Relaxed surfaces of CaGeOSe2 (P212121)

Miller indices refer to the conventional cell with roughly a = 4.5 Å, b = 8.1 Å, c = 12.2 Å. A slab's termination, or an adsorbate's site, needn't be the most stable one. Unless it was free, the lattice is the bulk crystal's, which may come from another functional.

A (001) slab (4 Ca, 4 Ge, 4 O and 8 Se atoms), relaxed in r2SCAN+rVV10:
20
Lattice="4.463 0 0 0 8.1244 0 0 0 27.0857" pbc="T T F"
Se 4.349 5.684 7.621
Ca 2.472 3.732 8.827
Ge 3.529 6.78 9.469
Se 2.625 0.769 9.752
O 2.368 5.538 10.089
Se 0.286 3.322 10.804
O 0.11 6.771 10.958
Ge 1.165 5.384 11.404
Ca 0.491 0.631 12.026
Se 1.773 6.083 13.498
Se 2.69 2.02 13.588
Ca 3.972 4.694 15.059
Ge 3.298 1.322 15.682
O 4.353 2.709 16.128
Se 4.177 7.385 16.281
O 2.095 1.476 16.997
Se 1.838 4.831 17.334
Ge 0.934 2.718 17.617
Ca 1.991 7.794 18.259
Se 0.114 1.621 19.465

A (103) slab (16 Ca, 16 Ge, 16 O and 32 Se atoms), relaxed in r2SCAN+rVV10:
80
Lattice="8.1244 0 0 0 18.2466 0 0 0 27.7875" pbc="T T F"
O 6.9 0.612 7.443
Se 3.447 0.316 7.696
Se 5.591 13.262 7.843
Ca 3.581 15.518 7.897
Se 1.804 3.527 8.076
O 5.604 16.373 8.189
Ge 5.64 18.182 8.368
Se 0.746 15.954 8.453
Ca 0.549 0.825 8.593
Ge 6.734 15.06 8.676
Se 4.843 6.327 9.938
Ca 3.984 2.55 9.957
Ge 1.184 4.545 9.998
O 1.37 6.384 10.085
Ge 2.889 7.318 10.213
O 6.697 15.222 10.493
Se 6.173 0.549 10.581
Ca 3.707 11.812 10.714
Se 3.297 14.889 10.719
O 2.583 4.039 11.048
Se 7.263 4.359 11.029
Se 6.021 9.76 10.993
Se 2.043 9.245 11.064
Se 2.131 0.321 11.174
Ca 7.656 7.291 11.396
O 5.588 12.845 11.361
Se 0.84 12.746 11.485
Ca 0.52 15.858 11.546
Ge 5.413 14.619 11.588
Ge 6.93 11.715 11.804
Ge 2.756 4.099 12.829
Se 4.783 3.088 13.12
Ca 4.668 18.204 13.139
Ge 1.347 1.206 13.158
O 1.405 2.999 13.286
O 6.793 11.928 13.601
Se 6.152 15.503 13.578
Se 3.347 11.76 13.668
Se 1.954 6.035 13.818
Ca 3.52 8.68 13.763
Ca 7.582 3.952 14.024
Se 6.016 6.598 13.97
Se 7.409 0.873 14.12
O 2.731 0.705 14.187
Se 2.09 15.377 14.21
O 5.467 9.634 14.501
Ge 5.409 11.427 14.629
Ca 0.606 12.676 14.649
Se 0.721 9.545 14.667
Ge 6.818 8.534 14.958
Ge 2.868 0.918 15.984
Ca 4.582 15.022 16.242
Ge 1.351 16.26 16.2
Se 4.902 18.134 16.303
Ca 3.593 5.341 16.392
O 1.526 18.034 16.426
Se 6.193 12.312 16.614
Se 6.105 3.388 16.724
O 6.645 8.594 16.739
Se 1.958 2.872 16.794
Se 3.2 8.274 16.759
Ca 7.769 0.821 17.073
Se 7.359 15.991 17.069
Se 2.111 12.083 17.206
O 2.635 15.658 17.294
Ge 6.951 5.314 17.575
O 5.432 6.249 17.703
Se 0.781 6.306 17.85
Ge 5.246 8.088 17.79
Ca 8.046 10.083 17.831
Ge 2.672 15.82 19.112
Ca 4.611 11.807 19.195
Se 4.808 14.925 19.335
Ge 1.578 12.697 19.419
O 1.542 14.506 19.599
Se 5.867 9.106 19.711
Ca 7.643 15.361 19.89
Se 1.529 17.618 19.945
Se 7.509 12.317 20.092
O 2.838 12.021 20.344

A (102) slab (12 Ca, 12 Ge, 12 O and 24 Se atoms), relaxed in r2SCAN+rVV10:
60
Lattice="8.1244 0 0 0 15.2756 0 0 0 25.1756" pbc="T T F"
O 6.849 0.564 7.443
Se 1.879 3.602 7.465
Se 3.4 0.193 7.77
Ge 5.598 0.021 8.468
Ca 0.494 1.113 8.485
Ca 3.621 12.47 8.546
O 5.643 13.461 8.608
Se 4.825 6.775 8.684
O 1.371 6.836 8.828
Ge 2.874 7.808 8.809
Se 5.982 10.369 8.994
Se 0.845 13.392 9.003
Ge 1.224 5.011 9.118
Se 2.013 9.849 9.289
Ge 6.903 12.441 9.389
Ca 4.025 3.036 9.538
Ca 7.57 7.977 9.831
Se 7.278 4.998 10.12
O 2.61 4.757 10.264
Se 6.138 1.073 10.523
Se 2.137 1.185 11.106
O 6.741 12.971 11.122
Se 3.318 12.848 11.385
Ge 2.787 5.161 12.003
Ca 3.501 9.834 12.037
Ca 0.494 13.991 12.03
Ge 5.414 12.67 12.283
Se 4.797 4.154 12.433
Se 6.068 7.842 12.549
O 5.478 10.888 12.504
Se 2.005 7.248 12.626
O 1.416 4.201 12.671
Se 0.735 10.935 12.743
Ge 1.352 2.42 12.893
Ca 4.556 1.099 13.146
Ca 7.563 5.255 13.139
Ge 6.85 9.929 13.173
Se 7.381 2.242 13.791
O 2.678 2.118 14.053
Se 6.199 13.905 14.07
Se 2.075 14.017 14.652
O 6.672 10.333 14.911
Se 3.216 10.091 15.056
Ca 3.508 7.113 15.344
Ca 8.088 12.054 15.637
Ge 2.841 2.648 15.786
Se 6.076 5.241 15.887
Ge 5.287 10.079 16.058
Se 4.907 1.698 16.173
Se 1.92 4.721 16.181
O 5.434 8.254 16.347
Ge 6.936 7.282 16.367
Se 0.762 8.315 16.491
O 1.58 1.629 16.568
Ca 7.683 2.62 16.629
Ca 4.556 13.977 16.691
Ge 1.535 15.069 16.708
Se 7.462 14.896 17.406
Se 5.941 11.488 17.711
O 2.787 14.526 17.733

A (100) slab (12 Ca, 12 Ge, 12 O and 24 Se atoms), relaxed in r2SCAN+rVV10:
60
Lattice="8.1244 0 0 0 12.3964 0 0 0 30.004" pbc="T T F"
Se 1.73 3.269 7.602
Ge 1.057 5.228 8.443
Se 7.223 6.151 8.88
O 2.582 5.821 9.177
O 6.815 0.618 9.263
Se 3.37 0.758 9.604
Ca 3.905 3.869 9.693
Ca 0.427 1.687 9.852
Se 2.036 9.198 9.885
Ge 5.537 0.843 10.37
Ge 2.78 7.134 10.446
Se 4.822 6.446 11.253
Se 6.139 2.885 11.432
Ca 7.663 7.851 11.367
O 1.426 6.606 11.537
O 5.518 11.825 11.548
Ca 3.478 10.815 11.926
Se 2.061 3.249 11.99
Se 0.773 12.082 11.998
Ge 1.326 5.293 12.749
Ge 6.812 11.51 12.757
Se 6.126 9.437 13.484
Ca 4.687 4.454 13.588
Se 7.415 5.799 13.672
O 2.712 5.666 13.829
O 6.623 0.481 13.917
Se 3.222 0.408 14.164
Ca 0.413 1.772 14.213
Se 2.061 9.089 14.183
Ge 5.278 0.87 15.046
Ge 2.847 7.069 14.958
Se 6.063 2.891 15.821
Se 4.902 6.606 15.84
Ca 7.712 7.97 15.791
O 1.501 6.679 16.087
O 5.413 11.865 16.175
Se 0.709 11.998 16.332
Ca 3.437 10.652 16.416
Se 1.998 3.239 16.52
Ge 1.313 5.311 17.247
Ge 6.798 11.492 17.255
Se 7.351 5.884 18.006
Se 6.064 9.447 18.014
Ca 4.647 4.617 18.078
O 6.698 0.408 18.467
O 2.606 5.627 18.456
Ca 0.461 1.652 18.637
Se 1.986 9.084 18.572
Se 3.303 0.248 18.751
Ge 5.345 0.936 19.558
Ge 2.587 7.041 19.634
Se 6.088 3 20.119
Ca 7.697 7.885 20.152
Ca 4.22 10.068 20.311
Se 4.755 6.956 20.4
O 1.309 6.817 20.741
O 5.542 12.019 20.827
Se 0.902 12.349 21.124
Ge 7.067 11.426 21.561
Se 6.394 9.468 22.402
